Relaxed structures from a DFT study of these cases:
- the reaction ZrCl* + 3 F* → ZrF3Cl(g) at the added Zr atom (originally bonded to 6 F) on β-ZrF4(100) with one added ZrF4 unit
- the reaction Zr* + F* + HCl(g) → ZrCl* + HF(g) at the added Zr atom (originally bonded to 6 F) on β-ZrF4(100) with one added ZrF4 unit
- the reaction Zr* + 4 F* → ZrF4(g) at the added Zr atom (originally bonded to 6 F) on β-ZrF4(100) with one added ZrF4 unit
- the added Zr atom (originally bonded to 6 F) carrying 1 Cl (the surface has 1 F fewer) on β-ZrF4(100) with one added ZrF4 unit
- the reaction Zr* + 4 F* + SiCl4(g) → ZrF3Cl(g) + SiFCl3(g) at the added Zr atom (originally bonded to 6 F) on β-ZrF4(100) with one added ZrF4 unit
- the reaction Zr* + F* + SiCl4(g) → ZrCl* + SiFCl3(g) at the added Zr atom (originally bonded to 6 F) on β-ZrF4(100) with one added ZrF4 unit
- the etch reaction ZrF4(s) + HCl(g) → ZrF3Cl(g) + HF(g) of bulk ZrF4 (C2/c)
- the reaction Zr* + 4 F* + HCl(g) → ZrF3Cl(g) + HF(g) at the added Zr atom (originally bonded to 6 F) on β-ZrF4(100) with one added ZrF4 unit

They can include metastable forms and reference structures, such as a clean host or a free molecule. Learned potentials proposed many of the starting structures, and made any amorphous part.

A slab (132 F and 33 Zr atoms), relaxed in r2SCAN+rVV10 with the first 54 atoms held:
165
Lattice="12.5928 0 0 3.1541 12.1914 0 0 0 35" pbc="T T F"
F 8.293 0.229 6.013
F 3.203 1.425 6
F 3.574 6.325 6.014
F 11.076 7.521 6
F 10.513 4.226 6.604
F 6.764 6.041 6.618
F 5.794 10.322 6.604
F 14.638 12.137 6.617
F 1.495 4.386 6.896
F 9.369 10.482 6.896
F 5.878 0.895 7.079
F 13.751 6.991 7.079
F 4.005 3.724 7.285
F 11.879 9.819 7.285
Zr 4.113 1.719 7.613
Zr 2.83 5.574 7.57
Zr 11.987 7.815 7.613
Zr 10.704 11.67 7.57
F 10.845 2.102 8.087
F 6.126 8.197 8.088
F 8.74 5.354 8.188
F 4.021 11.45 8.188
F 11.486 5.972 8.32
F 6.767 12.068 8.32
F 4.787 5.819 8.4
F 12.66 11.915 8.4
Zr 11.532 0.152 8.48
Zr 10.416 4.125 8.471
Zr 6.812 6.248 8.48
Zr 5.697 10.221 8.471
F 7.436 0.999 9.049
F 2.662 2.151 9
F 2.717 7.094 9.049
F 10.536 8.247 9.001
F 0.376 1.393 9.327
F 5.309 2.244 9.284
F 8.855 3.015 9.265
F 12.305 3.808 9.312
F 6.688 4.335 9.289
F 8.249 7.488 9.327
F 13.182 8.34 9.285
F 4.135 9.111 9.265
F 7.586 9.904 9.312
F 14.561 10.431 9.289
F 2.225 4.56 9.396
F 10.1 10.656 9.396
F 10.72 0.757 10.428
Zr 7.088 2.545 10.386
Zr 1.327 2.974 10.4
F 10.132 5.055 10.414
F 6.001 6.853 10.428
Zr 2.369 8.641 10.386
Zr 9.201 9.069 10.4
F 5.413 11.15 10.414
F 14.054 7.056 11.427
F 11.03 9.437 11.399
F 6.186 0.98 11.453
F 1.844 1.196 11.456
F 8.639 1.622 11.486
F 3.1 3.366 11.49
F 8.04 4.024 11.466
F 9.711 7.304 11.458
F 3.922 7.736 11.509
F 7.547 8.557 11.55
F 3.323 10.138 11.475
F 8.677 10.73 11.544
F 12.29 2.455 11.566
F 5.621 3.497 11.555
F 13.411 4.636 11.557
F 13.52 9.577 11.576
F 12.231 0.097 12.346
Zr 9.381 5.384 12.332
F 7.49 6.168 12.295
Zr 10.609 1.465 12.366
F 10.303 3.482 12.367
Zr 5.89 7.559 12.368
F 5.585 9.597 12.421
Zr 4.673 11.487 12.351
F 5.089 5.703 12.819
F 11.389 5.684 12.774
F 6.681 11.815 12.768
F 13.007 11.78 12.781
F 10.601 11.349 12.972
Zr 12.143 9.924 13.117
F 4.627 1.796 13.201
Zr 4.301 3.81 13.176
F 2.685 5.187 13.213
Zr 13.393 5.994 13.173
F 12.437 7.893 13.194
Zr 8.699 12.096 13.172
F 2.216 7.46 13.824
F 10.401 9.036 13.81
F 1.499 0.61 13.992
F 9.292 1.799 13.973
F 2.612 2.804 13.967
F 13.049 4.025 14.035
F 8.657 4.325 14.01
F 9.352 6.715 13.952
F 7.144 7.882 14.02
F 4.638 7.953 14.047
F 8.349 10.219 14.038
F 6.916 1.23 14.058
F 11.8 1.834 14.087
F 6.264 3.632 14.054
F 3.87 10.407 14.07
F 13.973 9.767 14.151
Zr 0.977 2.311 15.13
F 4.18 4.436 15.131
F 12.883 6.255 15.111
Zr 8.889 8.402 15.084
Zr 3.043 8.798 15.109
F 11.845 10.836 15.076
F 4.918 0.232 15.163
Zr 7.851 2.756 15.151
F 10.768 7.668 15.781
F 9.624 3.141 16.131
F 3.513 6.91 16.063
F 7.25 9.183 16.115
F 8.274 0.921 16.246
F 2.677 1.437 16.204
F 1.918 3.812 16.238
F 14.026 8.207 16.228
F 0.233 0.688 16.252
F 6.132 2.302 16.322
F 9.703 9.958 16.266
F 7.497 4.393 16.424
F 15.035 10.431 16.419
F 12.164 3.067 16.487
F 8.364 6.959 16.47
F 4.608 9.153 16.487
Zr 11.182 11.183 17.01
Zr 4.547 1.195 17.062
Zr 3.352 5.112 17.051
F 5.429 5.496 17.132
Zr 12.367 7.231 17.131
F 12.148 9.413 17.108
F 6.841 11.486 17.205
F 11.458 5.404 17.253
F 14.072 5.924 17.367
F 6.298 0.002 17.485
F 4.064 3.176 17.474
F 13.075 11.766 17.67
Zr 6.11 9.698 17.848
Zr 15.165 11.818 17.896
Zr 10.713 3.499 17.981
Zr 7.314 5.812 17.975
F 6.245 7.623 18.001
F 4.503 11.203 18.023
F 9.186 4.941 18.243
F 10.568 7.71 18.208
F 11.735 1.526 18.453
F 8.065 9.557 18.483
F 9.309 2.362 18.622
F 13.021 7.665 18.849
F 4.377 1.07 18.931
F 3.515 5.375 18.903
F 10.648 10.365 18.881
F 6.695 4.782 19.41
F 8.297 7.104 19.402
F 11.622 3.995 19.555
F 14.942 10.987 19.562
F 5.661 9.571 19.669
Zr 9.584 8.709 19.767
F 10.728 7.845 20.981
F 8.754 9.788 21.077

A slab (1 Cl, 131 F and 33 Zr atoms), relaxed in r2SCAN+rVV10 with the first 54 atoms held:
165
Lattice="12.5928 0 0 3.1541 12.1914 0 0 0 35" pbc="T T F"
F 8.293 0.229 6.013
F 3.203 1.425 6
F 3.574 6.325 6.014
F 11.076 7.521 6
F 10.513 4.226 6.604
F 6.764 6.041 6.618
F 5.794 10.322 6.604
F 14.638 12.137 6.617
F 1.495 4.386 6.896
F 9.369 10.482 6.896
F 5.878 0.895 7.079
F 13.751 6.991 7.079
F 4.005 3.724 7.285
F 11.879 9.819 7.285
Zr 4.113 1.719 7.613
Zr 2.83 5.574 7.57
Zr 11.987 7.815 7.613
Zr 10.704 11.67 7.57
F 10.845 2.102 8.087
F 6.126 8.197 8.088
F 8.74 5.354 8.188
F 4.021 11.45 8.188
F 11.486 5.972 8.32
F 6.767 12.068 8.32
F 4.787 5.819 8.4
F 12.66 11.915 8.4
Zr 11.532 0.152 8.48
Zr 10.416 4.125 8.471
Zr 6.812 6.248 8.48
Zr 5.697 10.221 8.471
F 7.436 0.999 9.049
F 2.662 2.151 9
F 2.717 7.094 9.049
F 10.536 8.247 9.001
F 0.376 1.393 9.327
F 5.309 2.244 9.284
F 8.855 3.015 9.265
F 12.305 3.808 9.312
F 6.688 4.335 9.289
F 8.249 7.488 9.327
F 13.182 8.34 9.285
F 4.135 9.111 9.265
F 7.586 9.904 9.312
F 14.561 10.431 9.289
F 2.225 4.56 9.396
F 10.1 10.656 9.396
F 10.72 0.757 10.428
Zr 7.088 2.545 10.386
Zr 1.327 2.974 10.4
F 10.132 5.055 10.414
F 6.001 6.853 10.428
Zr 2.369 8.641 10.386
Zr 9.201 9.069 10.4
F 5.413 11.15 10.414
F 14.054 7.056 11.428
F 11.031 9.436 11.398
F 6.187 0.98 11.453
F 1.844 1.195 11.456
F 8.64 1.622 11.487
F 3.098 3.365 11.493
F 8.039 4.024 11.466
F 9.712 7.303 11.458
F 3.923 7.735 11.509
F 7.548 8.557 11.549
F 3.323 10.137 11.475
F 8.677 10.73 11.544
F 12.289 2.456 11.566
F 5.621 3.498 11.556
F 13.41 4.637 11.557
F 13.52 9.577 11.575
F 12.232 0.097 12.346
Zr 9.381 5.384 12.331
F 7.49 6.167 12.295
Zr 10.61 1.465 12.366
F 10.303 3.482 12.368
Zr 5.889 7.559 12.368
F 5.585 9.597 12.42
Zr 4.674 11.488 12.351
F 5.089 5.703 12.821
F 11.389 5.683 12.777
F 6.682 11.815 12.767
F 13.009 11.78 12.782
F 10.602 11.349 12.969
Zr 12.143 9.924 13.115
F 4.629 1.797 13.199
Zr 4.302 3.809 13.177
F 2.685 5.185 13.214
Zr 13.393 5.993 13.172
F 12.438 7.892 13.195
Zr 8.699 12.096 13.173
F 2.217 7.459 13.825
F 10.399 9.036 13.807
F 1.5 0.609 13.992
F 9.292 1.799 13.974
F 2.616 2.802 13.973
F 13.051 4.022 14.035
F 8.657 4.324 14.011
F 9.35 6.714 13.951
F 7.145 7.885 14.019
F 4.64 7.952 14.047
F 8.349 10.222 14.04
F 6.916 1.228 14.062
F 11.801 1.835 14.088
F 6.264 3.631 14.056
F 3.87 10.405 14.068
F 13.971 9.765 14.152
Zr 0.978 2.309 15.134
F 4.182 4.439 15.132
F 12.885 6.251 15.113
Zr 8.889 8.402 15.083
Zr 3.044 8.798 15.109
F 11.843 10.838 15.073
F 4.912 0.235 15.164
Zr 7.853 2.757 15.153
F 10.772 7.664 15.772
F 9.626 3.141 16.133
F 3.518 6.911 16.064
F 7.249 9.184 16.112
F 0.228 0.687 16.249
F 8.276 0.921 16.247
F 2.673 1.434 16.212
F 1.918 3.814 16.24
F 14.029 8.205 16.231
F 6.134 2.302 16.326
F 9.705 9.956 16.263
F 7.501 4.392 16.429
F 15.037 10.431 16.414
F 12.167 3.068 16.493
F 8.363 6.957 16.467
F 4.611 9.155 16.488
Zr 11.184 11.183 17.007
Zr 4.549 1.196 17.065
Zr 3.353 5.113 17.053
F 5.431 5.495 17.136
Zr 12.364 7.232 17.126
F 12.152 9.413 17.101
F 6.848 11.485 17.216
F 11.455 5.408 17.258
F 14.074 5.929 17.367
F 6.299 -0.001 17.484
F 4.064 3.176 17.473
F 13.075 11.767 17.664
Zr 6.112 9.696 17.847
Zr 15.165 11.812 17.897
Zr 10.714 3.497 17.986
Zr 7.318 5.813 17.979
F 6.248 7.622 18.002
F 4.505 11.207 18.023
F 9.188 4.938 18.25
F 10.546 7.73 18.189
F 11.736 1.518 18.458
F 8.074 9.542 18.476
F 9.311 2.359 18.626
F 4.388 1.075 18.935
F 3.514 5.374 18.905
F 12.998 7.658 18.853
F 10.654 10.359 18.878
F 6.694 4.788 19.415
F 8.305 7.105 19.403
F 14.926 10.947 19.544
F 11.634 3.991 19.554
F 5.654 9.569 19.665
Zr 9.593 8.709 19.764
F 10.769 7.805 20.912
Cl 8.605 9.996 21.461

A slab (1 Cl, 131 F and 33 Zr atoms), relaxed in r2SCAN+rVV10 with the first 54 atoms held:
165
Lattice="12.5928 0 0 3.1541 12.1914 0 0 0 35" pbc="T T F"
F 8.293 0.229 6.013
F 3.203 1.425 6
F 3.574 6.325 6.014
F 11.076 7.521 6
F 10.513 4.226 6.604
F 6.764 6.041 6.618
F 5.794 10.322 6.604
F 14.638 12.137 6.617
F 1.495 4.386 6.896
F 9.369 10.482 6.896
F 5.878 0.895 7.079
F 13.751 6.991 7.079
F 4.005 3.724 7.285
F 11.879 9.819 7.285
Zr 4.113 1.719 7.613
Zr 2.83 5.574 7.57
Zr 11.987 7.815 7.613
Zr 10.704 11.67 7.57
F 10.845 2.102 8.087
F 6.126 8.197 8.088
F 8.74 5.354 8.188
F 4.021 11.45 8.188
F 11.486 5.972 8.32
F 6.767 12.068 8.32
F 4.787 5.819 8.4
F 12.66 11.915 8.4
Zr 11.532 0.152 8.48
Zr 10.416 4.125 8.471
Zr 6.812 6.248 8.48
Zr 5.697 10.221 8.471
F 7.436 0.999 9.049
F 2.662 2.151 9
F 2.717 7.094 9.049
F 10.536 8.247 9.001
F 0.376 1.393 9.327
F 5.309 2.244 9.284
F 8.855 3.015 9.265
F 12.305 3.808 9.312
F 6.688 4.335 9.289
F 8.249 7.488 9.327
F 13.182 8.34 9.285
F 4.135 9.111 9.265
F 7.586 9.904 9.312
F 14.561 10.431 9.289
F 2.225 4.56 9.396
F 10.1 10.656 9.396
F 10.72 0.757 10.428
Zr 7.088 2.545 10.386
Zr 1.327 2.974 10.4
F 10.132 5.055 10.414
F 6.001 6.853 10.428
Zr 2.369 8.641 10.386
Zr 9.201 9.069 10.4
F 5.413 11.15 10.414
F 14.054 7.055 11.426
F 11.028 9.436 11.402
F 6.186 0.982 11.455
F 1.844 1.196 11.456
F 8.639 1.621 11.486
F 3.1 3.366 11.49
F 8.04 4.023 11.467
F 9.711 7.303 11.457
F 3.922 7.736 11.509
F 3.324 10.138 11.475
F 8.676 10.733 11.541
F 12.29 2.455 11.566
F 5.621 3.497 11.556
F 13.411 4.635 11.558
F 7.548 8.557 11.55
F 13.52 9.577 11.575
F 12.232 0.097 12.346
Zr 9.381 5.384 12.332
F 7.49 6.167 12.293
Zr 10.609 1.465 12.366
F 10.303 3.482 12.368
Zr 5.89 7.558 12.367
F 5.585 9.597 12.42
Zr 4.673 11.487 12.351
F 5.089 5.703 12.82
F 11.389 5.684 12.774
F 6.681 11.815 12.769
F 13.008 11.78 12.781
F 10.6 11.348 12.97
Zr 12.144 9.925 13.117
F 4.628 1.796 13.207
Zr 4.301 3.809 13.176
F 2.685 5.186 13.214
Zr 13.393 5.994 13.172
F 12.439 7.893 13.191
Zr 8.699 12.095 13.173
F 2.216 7.459 13.824
F 10.408 9.035 13.819
F 1.498 0.609 13.993
F 9.293 1.799 13.974
F 2.609 2.804 13.964
F 13.048 4.027 14.04
F 8.659 4.325 14.011
F 9.351 6.717 13.951
F 7.143 7.877 14.018
F 4.638 7.953 14.046
F 8.349 10.214 14.029
F 6.917 1.229 14.059
F 11.801 1.834 14.089
F 6.266 3.632 14.054
F 3.871 10.406 14.069
F 13.973 9.767 14.151
Zr 0.978 2.31 15.131
F 4.18 4.431 15.131
F 12.876 6.26 15.111
Zr 8.885 8.403 15.083
Zr 3.045 8.798 15.108
F 11.847 10.844 15.074
F 4.923 0.224 15.166
Zr 7.853 2.756 15.152
F 10.755 7.663 15.794
F 9.626 3.141 16.133
F 3.515 6.907 16.06
F 7.238 9.19 16.1
F 2.683 1.435 16.201
F 1.92 3.806 16.24
F 14.03 8.205 16.226
F 0.24 0.688 16.259
F 8.273 0.923 16.25
F 6.132 2.303 16.321
F 9.7 9.964 16.256
F 7.5 4.391 16.427
F 15.034 10.433 16.416
F 12.165 3.069 16.489
F 8.353 6.964 16.471
F 4.605 9.152 16.489
Zr 11.181 11.182 17.01
Zr 4.55 1.196 17.065
Zr 3.352 5.111 17.05
F 5.429 5.492 17.129
Zr 12.369 7.233 17.127
F 12.147 9.41 17.092
F 6.845 11.486 17.218
F 11.456 5.409 17.261
F 14.07 5.919 17.359
F 6.299 0.002 17.49
F 4.064 3.176 17.476
F 13.074 11.763 17.668
Zr 6.114 9.694 17.843
Zr 15.163 11.814 17.897
Zr 10.713 3.501 17.984
Zr 7.311 5.812 17.976
F 6.234 7.62 17.998
F 4.501 11.19 18.031
F 9.185 4.947 18.248
F 10.578 7.724 18.226
F 8.085 9.525 18.444
F 11.726 1.522 18.451
F 9.306 2.371 18.629
F 13.049 7.678 18.833
F 4.382 1.076 18.934
F 3.512 5.38 18.902
F 10.654 10.356 18.876
F 6.686 4.785 19.411
F 8.285 7.112 19.401
F 11.635 3.992 19.553
F 14.931 10.981 19.561
F 5.708 9.581 19.675
Zr 9.573 8.71 19.77
F 8.733 9.873 20.994
Cl 10.906 7.648 21.36

A slab (1 Cl, 131 F and 33 Zr atoms), relaxed in r2SCAN+rVV10 with the first 54 atoms held:
165
Lattice="12.5928 0 0 3.1541 12.1914 0 0 0 35" pbc="T T F"
F 8.293 0.229 6.013
F 3.203 1.425 6
F 3.574 6.325 6.014
F 11.076 7.521 6
F 10.513 4.226 6.604
F 6.764 6.041 6.618
F 5.794 10.322 6.604
F 14.638 12.137 6.617
F 1.495 4.386 6.896
F 9.369 10.482 6.896
F 5.878 0.895 7.079
F 13.751 6.991 7.079
F 4.005 3.724 7.285
F 11.879 9.819 7.285
Zr 4.113 1.719 7.613
Zr 2.83 5.574 7.57
Zr 11.987 7.815 7.613
Zr 10.704 11.67 7.57
F 10.845 2.102 8.087
F 6.126 8.197 8.088
F 8.74 5.354 8.188
F 4.021 11.45 8.188
F 11.486 5.972 8.32
F 6.767 12.068 8.32
F 4.787 5.819 8.4
F 12.66 11.915 8.4
Zr 11.532 0.152 8.48
Zr 10.416 4.125 8.471
Zr 6.812 6.248 8.48
Zr 5.697 10.221 8.471
F 7.436 0.999 9.049
F 2.662 2.151 9
F 2.717 7.094 9.049
F 10.536 8.247 9.001
F 0.376 1.393 9.327
F 5.309 2.244 9.284
F 8.855 3.015 9.265
F 12.305 3.808 9.312
F 6.688 4.335 9.289
F 8.249 7.488 9.327
F 13.182 8.34 9.285
F 4.135 9.111 9.265
F 7.586 9.904 9.312
F 14.561 10.431 9.289
F 2.225 4.56 9.396
F 10.1 10.656 9.396
F 10.72 0.757 10.428
Zr 7.088 2.545 10.386
Zr 1.327 2.974 10.4
F 10.132 5.055 10.414
F 6.001 6.853 10.428
Zr 2.369 8.641 10.386
Zr 9.201 9.069 10.4
F 5.413 11.15 10.414
F 14.06 7.06 11.435
F 11.019 9.436 11.414
F 6.193 0.976 11.453
F 1.843 1.194 11.456
F 8.64 1.626 11.483
F 3.097 3.361 11.49
F 5.618 3.498 11.548
F 8.038 4.03 11.464
F 9.712 7.303 11.455
F 3.924 7.739 11.511
F 3.32 10.139 11.476
F 8.675 10.731 11.546
F 12.291 2.454 11.566
F 13.409 4.636 11.558
F 7.55 8.556 11.552
F 13.514 9.58 11.566
Zr 9.384 5.389 12.329
F 7.49 6.172 12.308
F 12.23 0.096 12.351
Zr 10.61 1.467 12.362
F 10.305 3.485 12.364
Zr 5.892 7.559 12.374
F 5.583 9.593 12.415
Zr 4.671 11.484 12.351
F 5.085 5.702 12.812
F 11.389 5.686 12.775
F 6.678 11.803 12.771
F 13.005 11.783 12.773
F 10.599 11.342 12.989
Zr 12.154 9.925 13.119
F 4.622 1.794 13.182
Zr 4.297 3.809 13.17
F 2.682 5.181 13.204
Zr 13.392 5.994 13.182
F 12.446 7.895 13.194
Zr 8.694 12.092 13.171
F 2.218 7.446 13.851
F 10.43 9.035 13.853
F 1.5 0.612 13.989
F 9.287 1.803 13.96
F 2.619 2.799 13.983
F 6.256 3.633 14.036
F 13.052 4.019 14.035
F 8.656 4.332 13.999
F 9.358 6.725 13.954
F 7.148 7.899 14.032
F 6.904 1.227 14.056
F 11.795 1.836 14.086
F 4.64 7.945 14.055
F 14.001 9.767 14.136
F 8.365 10.217 14.052
F 3.889 10.401 14.075
Zr 0.973 2.305 15.128
Zr 7.846 2.762 15.128
F 4.166 4.45 15.123
F 12.864 6.25 15.116
Zr 8.898 8.401 15.106
Zr 3.051 8.798 15.124
F 11.895 10.833 15.07
F 4.881 0.238 15.152
F 10.749 7.654 15.83
F 9.609 3.157 16.123
F 3.496 6.931 16.09
F 0.225 0.681 16.236
F 8.277 0.948 16.219
F 2.66 1.422 16.228
F 1.902 3.809 16.245
F 13.99 8.224 16.227
F 7.289 9.19 16.156
F 6.12 2.31 16.302
F 9.734 9.969 16.288
F 7.47 4.401 16.37
F 15.084 10.41 16.429
F 12.153 3.062 16.484
F 8.345 6.938 16.469
F 4.651 9.152 16.495
Zr 3.333 5.113 17.046
Zr 11.209 11.227 16.987
Zr 4.546 1.2 17.057
F 5.402 5.509 17.091
Zr 12.352 7.242 17.164
F 12.111 9.425 17.157
F 11.454 5.412 17.292
F 6.879 11.473 17.271
F 6.3 0.01 17.419
F 14.059 5.936 17.371
F 4.054 3.181 17.46
F 13.146 11.818 17.515
Zr 7.28 5.762 17.948
Zr 6.138 9.677 17.884
Zr 15.193 11.815 17.901
Zr 10.709 3.478 17.979
F 6.249 7.598 18.02
F 4.527 11.199 18.052
F 9.156 4.887 18.214
F 10.526 7.73 18.274
F 11.792 1.523 18.476
F 9.333 2.293 18.593
F 8.089 9.475 18.573
F 4.437 1.1 18.933
F 3.513 5.372 18.897
F 12.994 7.649 18.889
F 6.639 4.626 19.294
F 8.232 6.942 19.451
Cl 10.895 10.682 19.478
F 14.862 10.926 19.52
F 11.565 3.995 19.575
F 5.648 9.547 19.694
Zr 9.504 8.507 19.93
F 10.682 7.594 21.07
F 8.496 9.348 21.286

A slab (1 Cl, 131 F and 33 Zr atoms), relaxed in r2SCAN+rVV10 with the first 54 atoms held:
165
Lattice="12.5928 0 0 3.1541 12.1914 0 0 0 35" pbc="T T F"
F 8.293 0.229 6.013
F 3.203 1.425 6
F 3.574 6.325 6.014
F 11.076 7.521 6
F 10.513 4.226 6.604
F 6.764 6.041 6.618
F 5.794 10.322 6.604
F 14.638 12.137 6.617
F 1.495 4.386 6.896
F 9.369 10.482 6.896
F 5.878 0.895 7.079
F 13.751 6.991 7.079
F 4.005 3.724 7.285
F 11.879 9.819 7.285
Zr 4.113 1.719 7.613
Zr 2.83 5.574 7.57
Zr 11.987 7.815 7.613
Zr 10.704 11.67 7.57
F 10.845 2.102 8.087
F 6.126 8.197 8.088
F 8.74 5.354 8.188
F 4.021 11.45 8.188
F 11.486 5.972 8.32
F 6.767 12.068 8.32
F 4.787 5.819 8.4
F 12.66 11.915 8.4
Zr 11.532 0.152 8.48
Zr 10.416 4.125 8.471
Zr 6.812 6.248 8.48
Zr 5.697 10.221 8.471
F 7.436 0.999 9.049
F 2.662 2.151 9
F 2.717 7.094 9.049
F 10.536 8.247 9.001
F 0.376 1.393 9.327
F 5.309 2.244 9.284
F 8.855 3.015 9.265
F 12.305 3.808 9.312
F 6.688 4.335 9.289
F 8.249 7.488 9.327
F 13.182 8.34 9.285
F 4.135 9.111 9.265
F 7.586 9.904 9.312
F 14.561 10.431 9.289
F 2.225 4.56 9.396
F 10.1 10.656 9.396
F 10.72 0.757 10.428
Zr 7.088 2.545 10.386
Zr 1.327 2.974 10.4
F 10.132 5.055 10.414
F 6.001 6.853 10.428
Zr 2.369 8.641 10.386
Zr 9.201 9.069 10.4
F 5.413 11.15 10.414
F 6.135 0.957 11.39
F 3.144 3.39 11.419
F 14.026 7.041 11.408
F 11.022 9.482 11.396
F 1.852 1.205 11.466
F 8.63 1.613 11.505
F 8.051 4.018 11.481
F 9.715 7.294 11.466
F 3.914 7.735 11.511
F 7.563 8.539 11.542
F 3.327 10.143 11.461
F 12.291 2.438 11.574
F 5.649 3.485 11.574
F 13.418 4.614 11.574
F 13.526 9.557 11.584
F 8.675 10.718 11.564
F 12.22 0.082 12.347
F 7.493 6.151 12.321
Zr 4.671 11.48 12.334
Zr 10.599 1.451 12.369
F 10.312 3.472 12.368
Zr 9.388 5.385 12.351
Zr 5.907 7.559 12.364
F 5.6 9.584 12.363
F 5.079 5.704 12.793
F 11.393 5.688 12.766
F 6.664 11.81 12.783
F 12.978 11.782 12.794
Zr 4.28 3.824 13.133
F 10.577 11.374 13.082
F 4.557 1.81 13.203
F 2.687 5.217 13.182
Zr 13.389 6.02 13.166
F 12.414 7.896 13.214
Zr 12.121 9.916 13.156
Zr 8.685 12.111 13.152
F 10.289 8.982 13.686
F 6.9 1.443 13.754
F 2.485 2.839 13.764
F 2.214 7.481 13.767
F 1.464 0.583 14.012
F 9.36 6.664 14.011
F 4.67 7.927 14.034
F 7.175 7.904 14.005
F 3.959 10.373 14.019
F 9.348 1.81 14.051
F 11.825 1.807 14.087
F 6.201 3.729 14.101
F 13.014 4.091 14.051
F 8.709 4.253 14.052
F 14.045 9.773 14.088
F 8.313 10.26 14.08
Zr 1.007 2.346 15.039
Zr 3.065 8.793 15.048
F 5.078 0.286 15.147
Zr 7.763 2.706 15.096
F 4.034 4.316 15.118
F 12.935 6.32 15.131
Zr 8.906 8.453 15.102
F 11.835 10.513 15.082
F 10.855 7.77 15.769
F 7.927 0.714 15.899
F 2.841 1.533 15.941
F 3.431 6.842 15.951
F 7.22 9.148 16.137
F 15.256 10.514 16.217
F 11.988 3.182 16.259
F 1.817 3.758 16.322
F 7.54 4.45 16.302
F 14.063 8.325 16.282
F 9.674 9.935 16.335
F 6.113 2.36 16.361
F 0.44 0.934 16.462
F 8.428 6.958 16.489
F 4.595 9.043 16.481
F 9.332 2.737 16.559
F 13.264 11.84 16.751
Zr 3.317 5.098 17.024
F 5.4 5.489 16.953
Zr 4.52 1.179 17.063
F 6.679 11.498 17.085
Zr 12.406 7.36 17.159
Zr 11.176 11.256 17.161
F 11.486 5.441 17.271
F 14.06 5.949 17.369
F 12.216 9.498 17.368
F 4.03 3.188 17.518
F 9.287 12.175 17.546
Zr 15.037 11.873 17.692
Zr 10.752 3.628 17.797
Zr 6.029 9.701 17.836
Zr 7.238 5.808 17.855
F 6.19 7.584 17.974
F 4.336 11.149 18.059
F 11.247 1.595 18.225
F 9.124 4.75 18.227
F 10.556 7.653 18.195
F 7.934 9.531 18.536
F 8.557 0.213 18.582
F 3.605 5.506 18.836
F 4.082 1.032 18.893
F 13.006 7.583 18.928
F 10.415 10.22 18.947
F 6.646 4.672 19.227
F 8.273 6.97 19.302
F 14.461 11.077 19.285
F 11.413 3.799 19.542
F 5.499 9.496 19.627
Zr 9.493 8.607 19.775
F 10.76 7.77 20.879
Cl 8.322 9.561 21.573

A molecule (1 Cl, 3 F and 1 Zr atoms), relaxed in r2SCAN+rVV10:
5
pbc="F F F"
Zr -0.009 -0.048 -0.063
F -1.578 -1.086 0.126
F 1.474 -1.209 -0.221
F -0.148 0.987 -1.639
Cl 0.261 1.356 1.798
